Relaxed structures: Fm-3m RbF(100) on I4mm BaSrTi2O6(110) [perovskite (100)]

2 cells of RbF(100) on 1 of BaSrTi2O6(110), with [010] along [1-11]; the film is strained by +0.3% and −0.2% in the plane and +0.2% along its normal. The learned potential PET-MAD placed the film on the substrate, for up to three pairs of terminations. DFT then relaxed up to 6 Å on each side of the interface, with the rest of the substrate held and the rest of the film rigid, and the same atoms of each slab alone.

The strained slab of Fm-3m RbF(100) alone (14 F and 14 Rb atoms), relaxed in r2SCAN+rVV10:
28
Lattice="5.5915 0 0 -0.0288 5.5914 0 0 0 30.24" pbc="T T F"
Rb 0.001 0.031 6.714
Rb 2.782 2.826 6.714
F 2.796 0.03 6.768
F -0.014 2.826 6.768
F 0 0.031 9.497
Rb 2.797 0.031 9.527
Rb -0.013 2.826 9.527
F 2.781 2.827 9.497
Rb 0.003 0.03 12.321
F 2.798 0.03 12.321
F -0.012 2.826 12.321
Rb 2.784 2.826 12.321
F 0.003 0.03 15.122
Rb 2.798 0.03 15.122
Rb -0.012 2.826 15.122
F 2.784 2.826 15.122
Rb 0.003 0.03 17.922
F 2.798 0.03 17.922
F -0.012 2.826 17.922
Rb 2.784 2.826 17.922
F 0.002 0.033 20.749
Rb 2.808 0.038 20.72
Rb -0.002 2.834 20.72
F 2.783 2.829 20.749
Rb 0.002 0.03 23.526
F 2.796 0.028 23.473
F -0.014 2.824 23.473
Rb 2.783 2.825 23.526

The interface (5 Ba, 14 F, 30 O, 14 Rb, 5 Sr and 10 Ti atoms), relaxed in r2SCAN+rVV10:
78
Lattice="5.5915 0 0 -0.0288 5.5914 0 0 0 50.4" pbc="T T F"
O 4.052 1.434 6.561
O 1.283 1.476 6.568
O 1.266 4.208 6.556
O 4.03 4.243 6.573
Ti 2.86 0.03 6.674
Ti 0.057 2.826 6.671
Sr 2.8 2.828 8.395
O 2.732 0.042 8.532
Ba 5.584 0.033 8.475
O 5.501 2.837 8.531
Ti 2.846 0.019 10.525
O 1.296 1.448 10.516
O 4.104 1.436 10.498
Ti 0.034 2.813 10.525
O 1.292 4.233 10.514
O 4.089 4.256 10.504
O 2.739 0.049 12.47
Sr 5.584 0.007 12.47
Ba 2.758 2.819 12.47
O 5.528 2.852 12.47
O 1.331 1.457 14.442
O 4.134 1.45 14.447
Ti -0.013 2.795 14.442
O 1.324 4.246 14.437
O 4.112 4.253 14.442
Ti 2.768 5.59 14.442
Ba 5.568 0.024 16.414
O 2.747 0.056 16.414
Sr 2.774 2.803 16.414
O 5.521 2.845 16.414
O 1.331 1.457 18.386
O 4.134 1.45 18.38
Ti -0.013 2.795 18.386
O 1.324 4.246 18.391
O 4.112 4.253 18.386
Ti 2.768 5.59 18.386
O 2.735 0.045 20.348
Sr 5.584 0.015 20.323
Ba 2.757 2.823 20.327
O 5.531 2.849 20.348
O 1.335 1.443 22.343
O 4.142 1.435 22.332
O 1.329 4.233 22.346
O 4.125 4.247 22.336
Ti 2.796 0.021 22.362
Ti 5.575 2.815 22.362
Sr 2.77 2.822 24.075
Ba 5.569 0.03 24.254
O 2.756 0.052 24.28
O 5.507 2.835 24.28
F 2.746 2.829 26.676
Rb 2.767 0.033 27.001
F 5.563 0.03 27.042
Rb 5.543 2.826 27.001
F 2.737 0.026 29.821
Rb 5.533 0.025 29.816
Rb 2.721 2.821 29.754
F 5.515 2.821 29.821
Rb 2.715 0.007 32.593
F 5.51 0.007 32.593
F 2.7 2.803 32.593
Rb 5.496 2.803 32.593
F 2.715 0.007 35.393
Rb 5.51 0.007 35.393
Rb 2.7 2.803 35.393
F 5.496 2.803 35.393
Rb 2.715 0.007 38.194
F 5.51 0.007 38.194
F 2.7 2.803 38.194
Rb 5.496 2.803 38.194
F 2.713 0.01 41.021
Rb 5.52 0.016 40.991
Rb 2.71 2.811 40.991
F 5.495 2.806 41.021
F 5.508 0.006 43.745
F 2.698 2.801 43.745
Rb 2.714 0.007 43.798
Rb 5.495 2.803 43.798
